Relaxed structures: amorphous SiO2/HfO2 with an oxide layer of 50% Bi and 50% Na

Each slab has the added oxide between SiO2 below and HfO2 above. Learned potentials melted, quenched and relaxed it. DFT then relaxed only its middle, for up to 12 steps.

A slab (Bi4Hf24Na4O104Si24), relaxed in r2SCAN:
160
Lattice="10.5 0 0 0 10.5 0 0 0 29" pbc="T T F"
O 0.204 5.249 5.274
O 2.096 7.242 5.408
O 9.776 2.42 5.529
O 10 7.893 5.63
O 7.37 8.236 5.613
O 7.091 1.838 5.675
O 4.869 7.239 5.744
O 8.949 10.359 5.738
Si 0.604 6.722 5.895
Si 10.411 3.842 6.111
Si 8.625 1.405 6.161
Si 8.78 8.806 6.211
O 4.255 3.054 6.279
Si 3.409 7.758 6.252
O 3.461 9.398 6.277
Si 6.324 7.329 6.465
Si 5.748 2.313 6.562
O 1.421 3.504 6.694
O 7.015 5.874 6.654
O 9.135 4.276 7.024
O 5.224 0.851 7.083
Si 2.862 2.906 7.201
Si 3.783 0.12 7.308
O 2.651 1.291 7.27
O 6.499 3.457 7.434
Si 7.624 4.631 7.478
O 0.657 6.54 7.512
O 3.221 7.095 7.73
O 8.755 1.414 7.804
O 6.136 8.044 7.929
O 8.639 8.682 7.86
Si 1.826 6.92 8.554
O 3.176 3.6 8.659
Si 7.291 8.768 8.819
O 3.758 9.966 8.769
O 7.843 4.937 9.042
O 7.026 10.352 9.067
Si 8.126 1.073 9.239
O 1.603 8.354 9.265
O 1.76 5.62 9.542
O 0.869 2.877 9.578
Si 2.045 4.032 9.736
Si 2.569 9.551 9.829
O 7.389 2.377 9.899
O 9.514 0.805 10.049
O 1.637 0.358 10.106
Si 0.483 1.451 10.344
Si 7.761 3.923 10.334
O 7.574 8.129 10.259
O 9.179 3.854 11.124
O 3.25 8.969 11.144
O 2.66 3.913 11.227
O 6.636 4.415 11.399
O 0.373 1.898 11.904
Si 7.246 8.312 11.86
O 5.734 8.865 11.95
Na 4.625 2.381 12.317
Si 9.993 3.185 12.366
O 7.396 6.786 12.438
Si 4.232 9.292 12.414
Si 2.189 4.364 12.727
Si 6.484 5.477 12.653
O 4.932 5.902 12.66
O 8.237 9.246 12.699
O 4.08 0.29 12.88
O 0.56 4.289 12.881
O 2.434 5.923 13.111
O 9.024 2.775 13.581
O 3.824 8.179 13.573
O 2.977 3.376 13.703
Si 3.842 6.545 13.7
O 6.84 4.754 14.054
O 10.38 10.496 14.182
Bi 8.316 0.244 14.251
Bi 2.463 1.288 14.667
Bi 8.603 4.232 15.119
O 4.044 6.127 15.213
O 4.515 1.628 15.328
Bi 0.205 8.789 15.348
Na 2.322 4.701 15.586
Na 5.185 4.059 15.772
O 8.738 9.517 16
O 7.531 2.842 16.057
Na 4.726 8.146 16.064
O 1.822 9.832 16.122
O 1.932 2.621 16.2
O 6.083 10.099 16.363
Si 5.054 0.817 16.595
O 3.781 0.407 17.568
O 5.735 1.756 17.743
O 8.683 7.743 17.846
Hf 7.599 9.513 17.81
O 3.352 4.623 17.86
O 8.635 4.624 17.854
O 0.866 4.662 17.917
O 6.166 7.851 17.936
O 0.883 7.954 17.901
O 3.4 7.971 17.936
O 8.364 0.989 18
O 6.107 4.62 17.962
O 0.984 1.019 18.201
Hf 7.464 2.849 18.163
Hf 2 2.91 18.157
Hf 2.128 9.702 18.21
Hf 2.249 6.298 18.415
Hf 7.425 6.229 18.451
O 3.593 2.645 19.433
Hf 4.746 4.459 19.439
Hf 4.785 0.976 19.496
Hf 9.911 0.961 19.457
Hf 10.017 4.529 19.475
Hf 10.021 7.973 19.463
Hf 4.794 8.081 19.46
O 8.879 9.647 19.506
O 8.911 2.801 19.636
O 6.155 9.854 19.657
O 3.662 6.263 19.801
O 3.574 9.793 19.766
O 6.153 2.785 19.936
O 0.884 2.916 19.919
O 8.866 6.237 19.875
O 0.925 6.284 19.945
O 0.864 9.659 19.913
O 6.132 6.272 19.985
O 4.997 1.025 21.59
O 10.248 1.026 21.589
O 4.997 4.526 21.591
O 10.248 4.525 21.586
O 4.997 8.024 21.588
O 10.247 8.031 21.588
O 2.276 1.03 21.783
O 7.526 1.023 21.788
O 2.276 4.529 21.785
O 7.524 4.522 21.785
O 2.275 8.031 21.78
O 7.525 8.027 21.787
Hf 1.162 2.779 22.071
Hf 6.41 2.772 22.075
Hf 1.161 6.28 22.069
Hf 6.411 6.274 22.073
Hf 1.159 9.78 22.069
Hf 6.411 9.775 22.074
Hf 3.745 1.026 23.175
Hf 8.998 1.024 23.177
Hf 3.747 4.527 23.176
Hf 8.998 4.524 23.172
Hf 3.745 8.028 23.172
Hf 8.998 8.027 23.174
O 5.042 2.775 23.548
O 10.293 2.778 23.545
O 5.044 6.279 23.548
O 10.294 6.279 23.542
O 5.036 9.775 23.542
O 10.289 9.78 23.544
O 2.6 2.779 23.6
O 7.851 2.775 23.602
O 2.601 6.28 23.595
O 7.853 6.274 23.597
O 2.595 9.779 23.599
O 7.846 9.776 23.607

A slab (Bi4Hf24Na4O104Si24), relaxed in r2SCAN:
160
Lattice="10.5 0 0 0 10.5 0 0 0 29" pbc="T T F"
O 7.592 0.254 5.281
O 5.003 0.852 5.271
O 8.409 8.034 5.286
O 10.147 10.115 5.507
O 2.281 0.068 5.557
O 4.732 4.597 5.721
O 7.334 5.437 5.658
O 6.743 2.852 5.826
Si 8.635 9.6 5.808
Si 6.46 1.243 5.941
O 3.147 2.494 6.024
O 2.041 4.934 5.994
Si 3.574 0.929 6.069
O 9.927 5.965 6.091
Si 8.407 6.592 6.116
Si 6.264 4.363 6.276
Si 3.355 4.049 6.409
Si 0.918 10.482 6.455
Si 0.693 5.272 6.862
O 0.814 1.424 7.178
O 8.428 9.501 7.418
O 3.861 0.274 7.545
O 6.341 0.931 7.534
O 0.218 3.897 7.527
O 7.872 6.981 7.609
O 5.873 8.886 7.724
O 0.94 9.397 7.659
O 6.105 4.55 7.908
O 3.555 4.084 8.035
O 1.153 6.205 8.09
Si 7.405 8.448 8.113
Si 5.293 10.36 8.186
Si 0.314 2.493 8.268
O 9.287 2.164 8.661
Si 4.897 4.13 8.948
Si 0.667 9.334 9.216
O 3.171 7.305 9.394
Si 1.69 6.655 9.509
O 1.287 2.463 9.557
O 7.98 8.546 9.641
O 5.106 2.76 9.752
O 5.115 10.281 9.78
O 5.792 7.472 9.87
O 0.708 7.937 9.898
O 0.554 0.064 10.128
O 4.606 5.212 10.053
Si 8.799 2.737 10.201
Si 4.429 6.763 10.281
O 8.761 4.355 10.451
O 7.39 2.113 10.575
O 1.636 5.556 10.662
Si 7.048 7.908 10.82
Si 0.849 1.561 10.864
Si 5.944 2.558 11.176
O 9.869 2.086 11.265
Si 5.3 10.167 11.411
O 7.602 6.598 11.55
O 6.57 9.169 11.711
Si 8.601 5.303 11.843
O 4.235 6.973 11.829
O 5.414 1.2 11.903
O 1.868 1.437 12.028
O 10.016 6.108 12.025
O 5.718 3.777 12.149
Si 1.014 5.602 12.204
O 4.024 9.574 12.201
Bi 3.07 3.135 12.878
O 1.163 4.149 12.87
O 1.897 6.71 13.005
O 8.289 4.444 13.125
Si 3.518 6.643 13.218
O 3.913 5.188 13.751
Na 9.874 2.854 13.904
Si 4.161 9.429 13.859
O 3.962 7.838 14.212
O 5.589 10.051 14.294
Bi 6.14 4.516 14.396
O 6.249 2.482 14.583
O 3.151 10.376 14.655
O 3.191 2.588 14.929
Hf 4.803 1.254 15.127
O 0.422 1.668 15.651
Na 1.279 9.927 15.874
Bi 2.409 6.257 16.195
O 5.032 4.507 16.401
O 1.146 4.6 16.397
O 0.966 7.646 16.422
Hf 1.702 2.733 16.534
Na 7.577 0.81 16.794
O 5.287 1.084 16.923
Bi 10.018 7.979 18.114
O 3.256 2.71 18.153
O 8.553 2.275 18.334
O 0.765 2.467 18.315
Na 9.809 4.282 18.3
Hf 4.662 4.375 18.294
O 3.248 6.19 18.263
O 8.689 6.21 18.327
O 8.662 9.941 18.335
O 0.866 9.991 18.257
O 6.004 9.462 18.462
O 3.558 9.584 18.579
Hf 4.838 0.762 18.845
Hf 10.043 0.923 18.871
O 5.835 5.975 18.871
O 5.805 2.941 19.014
Hf 4.863 7.863 19.023
O 1.07 7.751 19.703
Hf 2.077 2.717 19.942
O 0.989 4.495 19.942
Hf 7.603 6.254 19.944
Hf 2.055 9.669 19.903
Hf 7.494 2.537 19.983
Hf 7.46 9.592 19.974
Hf 2.141 6.048 20.069
O 6.293 0.785 20.203
O 0.97 0.942 20.351
O 3.478 0.992 20.372
O 3.549 4.399 20.351
O 8.316 4.377 20.422
O 6.264 7.918 20.393
O 8.777 7.951 20.426
O 8.791 0.871 20.515
O 3.506 7.836 20.488
O 2.336 2.647 22.106
O 7.584 2.651 22.117
O 2.333 6.151 22.11
O 7.58 6.153 22.123
O 2.331 9.643 22.106
O 7.579 9.646 22.119
O 4.864 2.647 22.307
O 10.112 2.649 22.311
O 4.863 6.147 22.304
O 10.109 6.148 22.311
O 4.86 9.644 22.312
O 10.107 9.644 22.315
Hf 3.751 0.895 22.589
Hf 8.999 0.896 22.601
Hf 3.749 4.396 22.589
Hf 8.997 4.397 22.604
Hf 3.746 7.895 22.592
Hf 8.993 7.896 22.605
Hf 1.089 2.645 23.695
Hf 6.334 2.645 23.701
Hf 1.084 6.145 23.697
Hf 6.328 6.146 23.704
Hf 1.087 9.643 23.696
Hf 6.333 9.644 23.704
O 2.382 0.893 24.06
O 5.187 0.897 24.123
O 7.629 0.898 24.072
O 10.442 0.896 24.124
O 2.382 4.392 24.063
O 5.186 4.399 24.121
O 7.629 4.393 24.078
O 10.441 4.399 24.125
O 2.382 7.898 24.07
O 5.185 7.892 24.123
O 7.629 7.9 24.084
O 10.44 7.893 24.128

A slab (Bi4Hf24Na4O104Si24), relaxed in r2SCAN:
160
Lattice="10.5 0 0 0 10.5 0 0 0 29" pbc="T T F"
O 1.678 7.81 5.253
O 2.26 10.498 5.485
O 1.025 2.388 5.695
O 9.948 6.637 5.718
O 1.518 5.007 5.75
O 4.038 8.484 5.905
O 7.526 5.428 6.024
Si 1.042 6.544 6.034
Si 2.509 8.99 6.011
Si 2.102 1.363 6.361
O 3.497 2.172 6.351
O 5.747 3.474 6.425
O 9.637 4.157 6.444
O 5.216 6.1 6.385
O 5.687 0.768 6.511
Si 0.705 3.779 6.47
Si 9.001 5.64 6.572
Si 6.244 4.941 6.871
Si 4.938 7.596 6.913
Si 4.978 2.168 6.965
O 6.199 8.6 7.185
O 1.365 6.654 7.633
O 2.074 9.091 7.563
Si 6.011 10.142 7.652
O 1.629 1.094 7.909
O 0.963 3.523 8.072
O 8.922 6.267 8.064
O 7.383 0.137 8.32
O 4.189 7.248 8.281
O 9.574 1.588 8.369
O 6.573 4.87 8.478
O 4.911 2.234 8.608
Si 1.471 7.997 8.559
Si 0.591 2.062 8.712
O 4.709 10.22 8.678
O 10.448 8.305 8.986
Si 8.236 1.189 9.188
Si 9.326 7.187 9.306
O 7.494 2.559 9.595
Si 4.316 0.991 9.725
Si 3.697 6.864 9.749
O 3.617 5.262 9.803
Si 6.771 3.994 9.892
O 2.224 7.553 9.881
O 8.101 8.081 9.914
O 0.737 2.187 10.323
O 3.373 2.28 10.31
O 9.977 6.19 10.402
O 8.751 0.25 10.464
O 3.182 10.327 10.523
Si 3.753 3.833 10.607
O 5.554 0.927 10.827
O 5.408 3.895 10.81
O 7.863 4.732 10.888
O 4.39 7.739 10.953
Si 8.299 9.272 11.005
Si 9.296 5.216 11.488
Si 3.55 9.08 11.495
Na 0.822 0.005 11.563
Si 1.136 3.025 11.729
O 2.479 4.035 11.673
O 10.311 4.031 11.918
O 6.968 9.479 11.865
O 9.445 8.761 12.053
Si 5.854 0.108 12.164
O 2.216 8.673 12.323
O 4.545 9.753 12.636
O 9.061 6.156 12.824
O 1.281 1.96 12.893
Si 9.239 7.727 13.344
O 6.214 1.114 13.366
Na 3.273 1.046 13.56
Bi 2.106 7.462 14.043
Bi 8.11 1.195 14.228
O 0.097 7.899 14.225
O 8.041 8.15 14.276
O 2.579 9.215 15.005
Bi 8.813 4.675 15.429
Bi 6.035 7.734 15.486
O 7.651 2.664 15.679
O 7.562 0.033 15.789
O 3.337 1.068 15.904
Na 1.986 3.203 15.921
O 0.333 5.393 15.932
Na 9.387 9.035 16.02
O 7.38 6.106 16.071
Si 2.28 10.341 16.099
O 0.721 0.256 16.244
O 4.164 6.707 16.174
Hf 7.369 1.345 17.377
O 5.539 2.488 17.534
O 6.444 7.987 17.525
O 9.365 2.257 17.633
O 2.71 9.85 17.624
O 8.976 4.807 17.71
O 2.26 4.695 17.754
Hf 0.415 5.892 17.845
O 5.769 0 17.882
Hf 4.068 1.132 17.978
O 2.07 1.971 17.983
Hf 3.77 6.121 18.012
O 9.005 10.289 17.971
O 5.665 5.266 18.102
O 9.475 7.367 18.13
Hf 0.245 0.943 18.165
Hf 7.481 6.263 18.224
O 1.84 7.255 18.291
O 4.174 7.71 19.233
O 7.391 2.409 19.278
Hf 5.677 3.624 19.312
Hf 5.827 9.015 19.278
Hf 2.17 3.442 19.409
Hf 9.127 3.46 19.354
Hf 2.461 8.845 19.36
Hf 9.005 8.925 19.4
O 3.992 2.421 19.563
O 0.526 9.85 19.637
O 0.327 2.311 19.744
O 0.388 4.9 19.684
O 7.398 7.639 19.717
O 3.826 4.903 19.839
O 7.519 4.894 19.846
O 3.971 10.22 19.788
O 7.428 10.15 19.916
O 2.194 3.738 21.486
O 5.696 3.738 21.487
O 9.196 3.74 21.489
O 2.196 8.988 21.475
O 5.693 8.991 21.475
O 9.196 8.994 21.473
O 2.195 1.015 21.669
O 5.695 1.015 21.673
O 9.195 1.019 21.671
O 2.196 6.262 21.68
O 5.696 6.263 21.679
O 9.196 6.265 21.669
Hf 0.445 5.148 21.97
Hf 3.945 5.148 21.971
Hf 7.446 5.147 21.971
Hf 0.444 10.4 21.957
Hf 3.944 10.399 21.955
Hf 7.445 10.402 21.956
Hf 2.195 2.481 23.065
Hf 5.695 2.481 23.067
Hf 9.196 2.481 23.069
Hf 2.196 7.737 23.062
Hf 5.697 7.737 23.061
Hf 9.196 7.735 23.056
O 0.446 3.774 23.442
O 3.944 3.774 23.44
O 7.444 3.774 23.443
O 0.444 9.027 23.427
O 3.943 9.028 23.429
O 7.442 9.027 23.425
O 0.445 1.331 23.488
O 3.944 1.332 23.485
O 7.445 1.332 23.489
O 0.441 6.587 23.491
O 3.946 6.587 23.494
O 7.449 6.588 23.491

A slab (Bi4Hf24Na4O104Si24), relaxed in r2SCAN:
160
Lattice="10.5 0 0 0 10.5 0 0 0 29" pbc="T T F"
O 0.426 2.668 5.234
O 5.72 2.302 5.299
O 3.056 2.138 5.357
O 8.345 2.953 5.387
O 6.562 4.777 5.865
Si 6.883 3.196 5.995
Si 4.426 1.811 6.147
Si 9.728 3.36 6.095
Si 1.737 2.535 6.19
O 10.031 4.957 6.22
O 4.343 6.039 6.189
O 3.531 8.483 6.268
O 1.696 6.511 6.368
O 4.562 0.267 6.524
Si 3.181 6.99 6.769
Si 5.746 5.693 6.914
O 1.871 3.975 6.959
Si 0.891 5.282 7.06
O 1.403 1.349 7.266
O 6.633 6.939 7.402
Si 4.098 9.515 7.39
O 4.299 2.592 7.571
O 6.863 2.815 7.589
O 9.836 2.84 7.649
O 9.449 0.381 8.124
Si 0.095 1.511 8.222
O 5.412 4.876 8.275
O 5.341 8.984 8.28
Si 5.512 3.273 8.389
O 3.284 7.019 8.404
O 7.892 8.933 8.451
O 2.936 9.624 8.542
O 0.522 5.616 8.598
Si 6.588 8.017 8.606
Si 8.745 10.058 9.305
Si 2.77 8.191 9.408
O 0.321 1.758 9.824
O 1.28 7.769 9.853
O 5.643 3.055 9.972
Si 0.73 6.239 10.065
O 6.282 7.505 10.147
O 8.244 0.898 10.169
O 9.714 9.303 10.344
Na 2.353 2.868 10.378
O 3.775 7.971 10.646
O 1.918 5.354 10.79
Si 9.496 1.702 10.927
O 7.672 4.87 10.908
O 9.869 6.043 10.88
O 5.065 5.37 11.022
Si 6.238 4.197 11.055
Si 5.007 6.991 11.078
O 9.313 3.186 11.425
Si 9.216 4.818 11.834
Si 9.972 9.577 11.96
O 9.901 0.726 12.137
O 6.202 3.354 12.426
Si 1.836 4.996 12.404
O 2.845 3.678 12.506
O 0.922 9.191 12.497
O 0.328 4.637 12.733
O 4.874 7.244 12.711
O 8.777 8.847 12.732
O 6.742 0.783 12.815
Bi 6.789 9.203 13.104
O 8.524 5.288 13.247
O 2.135 1.245 13.268
O 2.447 6.238 13.261
Si 6.171 2.105 13.472
Si 3.007 2.517 13.681
O 4.562 2.021 13.848
Si 3.602 7.266 13.822
O 3.082 8.738 14.179
Hf 1.577 10.08 14.2
Bi 5.419 4.886 14.63
O 6.957 2.556 14.82
Si 8.598 5.794 14.798
O 2.541 3.225 15.045
O 10.291 9.899 14.971
O 7.026 6.121 15.113
O 7.108 9.239 15.121
O 4.212 6.604 15.155
O 9.391 7.151 15.166
Bi 8.992 2.292 15.721
O 9.22 4.671 15.81
Na 1.216 5.424 15.977
Hf 8.936 8.92 16.006
O 1.977 0.566 16.168
Na 5.249 10.442 16.452
O 5.395 4.416 16.587
O 8.508 0.35 16.794
Na 5.763 6.924 16.8
Hf 2.462 2.567 16.951
O 8.113 3.049 17.441
O 4.446 2.065 17.516
O 0.458 3.048 17.468
O 2.866 4.447 17.501
O 0.037 8.779 17.668
O 7.54 8.506 17.802
O 3.426 9.3 17.809
O 0.215 6.044 17.88
Hf 6.24 3.448 17.992
Hf 1.562 10.115 17.969
Hf 9.145 4.86 18.136
O 7.165 5.376 18.379
Hf 8.182 10.481 18.714
O 6.618 1.268 18.819
O 2.153 1.391 18.771
O 10.039 0.709 19.016
O 4.878 6.545 18.985
Hf 3.379 5.016 19.239
Hf 0.233 7.449 19.286
Hf 0.381 2.458 19.441
Hf 7.206 7.33 19.434
Hf 3.731 8.139 19.416
Bi 4.524 1.322 19.549
O 2.235 6.647 19.452
O 9 6.431 19.621
O 5.084 3.653 19.72
O 9.331 3.704 19.776
O 1.807 9.101 19.841
O 5.553 8.931 19.928
O 8.78 8.929 19.946
O 1.955 3.773 19.99
O 0.202 2.426 21.567
O 3.704 2.427 21.564
O 7.212 2.424 21.567
O 0.202 7.678 21.556
O 3.703 7.679 21.557
O 7.207 7.673 21.559
O 7.205 10.201 21.748
O 0.2 4.952 21.759
O 3.701 4.951 21.76
O 7.204 4.951 21.759
O 0.202 10.205 21.751
O 3.706 10.205 21.753
Hf 1.95 3.837 22.05
Hf 1.952 9.09 22.037
Hf 5.454 9.088 22.041
Hf 8.953 9.084 22.037
Hf 5.452 3.839 22.051
Hf 8.952 3.834 22.054
Hf 0.202 1.169 23.146
Hf 3.705 1.173 23.146
Hf 7.205 1.167 23.146
Hf 0.201 6.426 23.143
Hf 3.7 6.427 23.143
Hf 7.203 6.424 23.146
O 1.954 2.464 23.521
O 5.452 2.465 23.521
O 8.953 2.461 23.529
O 1.949 7.718 23.509
O 5.449 7.719 23.515
O 8.953 7.716 23.515
O 1.953 0.023 23.566
O 5.457 0.023 23.569
O 8.951 0.018 23.567
O 1.95 5.277 23.574
O 5.452 5.279 23.573
O 8.95 5.275 23.576

A slab (Bi4Hf24Na4O104Si24), relaxed in r2SCAN:
160
Lattice="10.5 0 0 0 10.5 0 0 0 29" pbc="T T F"
O 8.34 2.939 5.228
O 9.342 5.638 5.467
O 2.795 9.296 5.658
O 4.373 0.968 5.816
O 0.444 3.66 5.826
O 0.24 7.899 5.792
Si 9.357 4.074 5.914
O 2.63 5.498 5.933
O 7.881 7.636 6.189
O 5.598 9.187 6.238
Si 9.432 7.019 6.335
O 2.979 3.093 6.433
O 5.832 3.13 6.356
Si 4.148 9.952 6.364
O 5.072 6.774 6.526
Si 1.552 8.604 6.531
Si 7.42 2.819 6.636
Si 1.805 4.212 6.558
Si 4.413 2.364 6.664
Si 6.339 7.835 6.803
Si 3.541 6.37 6.981
O 8.438 3.956 7.312
O 2.469 7.542 7.396
O 0.802 9.751 7.394
O 7.462 1.465 7.569
O 9.897 6.681 7.875
O 1.189 4.68 8.015
O 3.784 10.035 7.956
O 4.423 2.023 8.253
O 3.766 5.393 8.255
O 6.7 7.83 8.38
Si 0.62 0.262 8.634
O 9.77 1.144 8.62
O 1.883 1.278 8.634
Si 3.447 0.871 8.818
Si 0.252 5.694 8.876
Si 8.202 1.289 9.024
O 5.774 4.027 9.596
Si 4.578 5.133 9.641
O 9.557 4.915 9.68
O 7.821 10.407 9.77
O 7.918 2.572 9.916
Si 6.436 7.546 9.943
O 0.659 9.799 9.914
O 1.016 6.543 10.04
O 5.166 6.565 10.137
O 3.646 0.559 10.42
O 7.757 6.814 10.563
O 3.502 4.622 10.745
O 5.984 8.949 10.683
Si 6.591 3.164 10.778
Si 8.629 5.451 10.913
O 6.119 1.412 11.026
Si 6.76 10.398 10.999
O 7.65 4.318 11.52
Si 0.458 9.832 11.495
Si 0.652 6.76 11.624
Si 3.133 0.876 11.94
O 9.694 0.171 11.993
O 9.805 5.901 11.985
O 0.357 8.311 11.985
O 1.696 0.165 12.142
O 2.86 2.486 12.087
O 5.432 3.423 12.088
Si 3.863 3.799 12.094
Na 0.308 2.232 12.477
O 1.911 6.343 12.515
O 7.138 10.139 12.545
Na 5.1 8.832 12.943
O 3.992 0.406 13.232
Na 5.977 1.614 13.365
O 3.509 4.602 13.444
Si 2.978 6.128 13.737
Hf 8.783 10.37 13.776
O 4.132 7.18 13.974
O 9.757 1.517 14.377
O 9.527 6.605 14.83
O 7.329 0.78 15.048
O 10.168 9.491 14.953
O 2.075 6.127 15.107
O 7.687 8.777 15.101
Na 6.062 7.033 15.332
O 5.222 9.624 15.315
Hf 3.786 0.552 15.386
O 4.653 2.239 15.452
Bi 0.28 5.188 15.616
O 1.887 0.73 15.698
Si 6.744 9.946 15.757
Hf 10.494 0.824 16.082
Hf 9.361 8.013 16.203
Bi 6.234 3.292 16.363
O 5.391 5.184 16.439
Bi 2.995 8.017 16.665
O 10.263 2.588 17
O 0.238 6.653 17.166
O 8 7.106 17.349
O 6.87 10.048 17.358
O 9.545 9.995 17.418
O 3.781 10.372 17.546
O 4.987 7.776 17.587
O 2.896 6.225 17.814
O 5.064 3.161 18.221
Hf 4.886 5.827 18.233
O 7.99 3.159 18.305
O 1.654 8.75 18.282
O 1.323 4.162 18.824
Hf 5.401 9.678 18.829
Hf 10.058 3.014 18.863
O 1.463 1.585 19.017
Bi 1.199 6.429 19.143
Hf 8.373 10.066 19.089
Hf 2.449 10.298 19.236
Hf 2.974 3.051 19.285
O 6.52 5.321 19.308
Hf 8.023 6.683 19.259
O 6.599 0.891 19.443
O 6.865 8.518 19.48
Hf 6.614 2.882 19.574
O 9.401 5.052 19.678
O 9.359 8.338 19.745
O 3.934 1.298 19.819
O 9.329 1.303 19.761
O 3.882 4.803 19.798
O 3.909 8.795 19.805
O 2.685 3.146 21.401
O 7.937 3.146 21.391
O 2.687 6.645 21.402
O 7.938 6.645 21.391
O 2.685 10.147 21.401
O 7.936 10.147 21.391
O 5.211 3.141 21.596
O 10.464 3.143 21.591
O 5.212 6.641 21.594
O 10.465 6.643 21.589
O 5.211 10.141 21.596
O 10.463 10.141 21.592
Hf 4.098 1.392 21.888
Hf 9.351 1.392 21.876
Hf 4.098 4.891 21.887
Hf 9.35 4.892 21.875
Hf 4.1 8.391 21.886
Hf 9.351 8.391 21.875
Hf 1.433 3.141 22.984
Hf 6.688 3.14 22.978
Hf 1.433 6.641 22.983
Hf 6.687 6.64 22.977
Hf 1.434 10.14 22.984
Hf 6.688 10.14 22.978
O 7.981 1.394 23.348
O 7.98 4.893 23.346
O 7.98 8.393 23.345
O 0.287 1.391 23.404
O 2.728 1.395 23.36
O 5.541 1.391 23.409
O 0.286 4.893 23.405
O 2.728 4.892 23.359
O 5.54 4.891 23.409
O 0.286 8.39 23.406
O 2.728 8.394 23.358
O 5.54 8.39 23.409

A slab (Bi4Hf24Na4O104Si24), relaxed in r2SCAN:
160
Lattice="10.5 0 0 0 10.5 0 0 0 29" pbc="T T F"
O 6.88 1.986 5.313
O 9.453 3.037 5.302
O 0.9 5.006 5.406
O 8.8 5.603 5.527
O 7.811 8.13 5.548
O 8.746 0.333 5.686
O 3.539 5.602 5.704
O 6.226 5.941 5.806
Si 8.409 1.913 5.889
Si 9.922 4.499 5.922
O 1.839 7.519 5.917
O 4.389 0.881 5.965
O 4.967 3.49 6.011
Si 7.684 6.596 6.149
Si 5.539 1.998 6.236
Si 2.026 5.938 6.17
O 10.185 8.838 6.235
O 2.057 10.131 6.217
Si 4.941 5.082 6.322
Si 8.664 9.329 6.296
Si 1.22 8.806 6.659
Si 3.386 0.126 7.006
O 8.416 2.32 7.46
O 10.035 4.465 7.551
O 3.985 9.291 7.692
O 5.978 1.661 7.781
O 1.813 5.718 7.771
O 7.998 6.759 7.764
O 8.048 9.364 7.816
O 4.933 5.23 7.926
O 3.024 1.074 8.25
O 1.68 3.224 8.348
O 1.264 8.725 8.281
Si 0.859 4.606 8.465
O 5.887 7.891 8.475
Si 7.259 2.281 8.575
Si 7.469 8.053 8.616
Si 4.512 8.521 8.993
O 6.746 3.743 9.131
Si 2.799 2.378 9.156
Si 5.25 4.365 9.238
O 4.156 3.205 9.378
O 3.534 7.321 9.491
O 7.75 1.471 9.846
Si 0.893 8.75 9.845
O 0.376 4.937 9.934
O 9.855 9.207 9.946
O 7.709 8.085 10.231
O 4.915 9.357 10.346
O 10.323 1.369 10.457
O 5.098 5.405 10.495
O 2.326 1.956 10.642
O 1.711 9.92 10.616
O 0.977 7.368 10.661
Si 3.82 6.404 10.814
Si 8.818 1.411 11.049
Si 1.226 0.889 11.132
Si 8.778 8.973 11.118
Si 0.952 5.817 11.164
O 2.567 5.508 11.279
Na 6.826 6.545 11.729
O 8.446 10.449 11.72
Si 4.96 8.929 11.943
O 4.316 7.403 11.981
O 8.647 2.524 12.188
O 9.294 8.053 12.329
O 0.082 5.393 12.421
O 0.997 0.92 12.725
O 6.414 8.685 12.658
O 4.193 10.047 12.772
O 4.767 2.602 13.006
O 7.153 4.914 13.115
Bi 9.051 4.203 13.505
Na 8.342 1.061 13.937
Si 9.821 8.304 13.869
O 0.764 9.085 13.95
Hf 4.295 1.046 14.082
Si 1.037 0.206 14.211
Hf 5.747 3.847 14.178
O 8.731 9.325 14.53
O 9.749 6.918 14.645
Hf 6.625 8.98 14.726
O 6.131 0.365 14.814
O 2.481 0.603 14.815
O 7.284 2.898 15.005
O 10.336 0.727 15.143
O 4.734 5.212 15.132
O 5.026 8.077 15.269
O 4.698 2.394 15.64
Bi 0.116 5.69 16.225
Bi 4.251 6.628 16.5
Hf 6.47 1.801 16.594
O 7.523 8.892 16.572
O 8.667 5.205 16.671
Hf 9.383 10.101 16.686
O 8.311 1.103 17.107
Bi 2.623 2.772 17.138
O 6.065 6.647 17.587
O 0.292 7.211 17.601
O 0.621 0.011 17.659
O 5.648 0.297 17.654
O 0.761 3.755 17.672
O 6.145 3.416 17.809
O 3.53 4.347 18.195
Hf 7.418 5.005 18.206
Hf 7.115 8.264 18.412
O 8.929 9.143 18.69
O 3.239 1.675 18.944
O 8.599 3.691 19.106
O 8.202 6.698 19.121
O 3.236 9.526 19.131
Hf 1.585 0.136 19.295
Hf 4.811 0.184 19.403
Hf 10.07 7.434 19.421
Hf 4.875 3.611 19.489
Hf 10.458 3.724 19.483
Na 8.453 0.824 19.757
O 5.989 5.141 19.912
Na 3.167 7.4 19.882
O 6.054 9.105 19.895
O 0.657 1.893 19.995
O 5.834 1.899 20.041
O 0.533 5.602 19.978
O 0.81 8.908 20.05
O 9.872 3.703 21.646
O 9.87 7.206 21.646
O 4.624 0.21 21.654
O 9.873 0.208 21.651
O 4.623 3.708 21.655
O 4.623 7.208 21.654
O 1.903 0.206 21.845
O 7.153 0.212 21.849
O 1.903 3.709 21.842
O 7.151 3.71 21.848
O 1.902 7.207 21.846
O 7.152 7.211 21.854
Hf 0.788 1.957 22.127
Hf 6.037 1.96 22.137
Hf 0.79 5.456 22.128
Hf 6.04 5.46 22.139
Hf 0.79 8.957 22.13
Hf 6.041 8.961 22.137
Hf 3.375 0.207 23.237
Hf 8.627 0.21 23.237
Hf 3.373 3.707 23.237
Hf 8.628 3.707 23.235
Hf 3.376 7.206 23.238
Hf 8.63 7.208 23.238
O 4.673 1.957 23.614
O 9.925 1.958 23.607
O 4.674 5.459 23.613
O 9.926 5.455 23.603
O 4.674 8.957 23.61
O 9.926 8.953 23.606
O 2.231 1.96 23.653
O 7.482 1.961 23.662
O 2.231 5.457 23.659
O 7.484 5.458 23.664
O 2.231 8.958 23.66
O 7.484 8.964 23.664
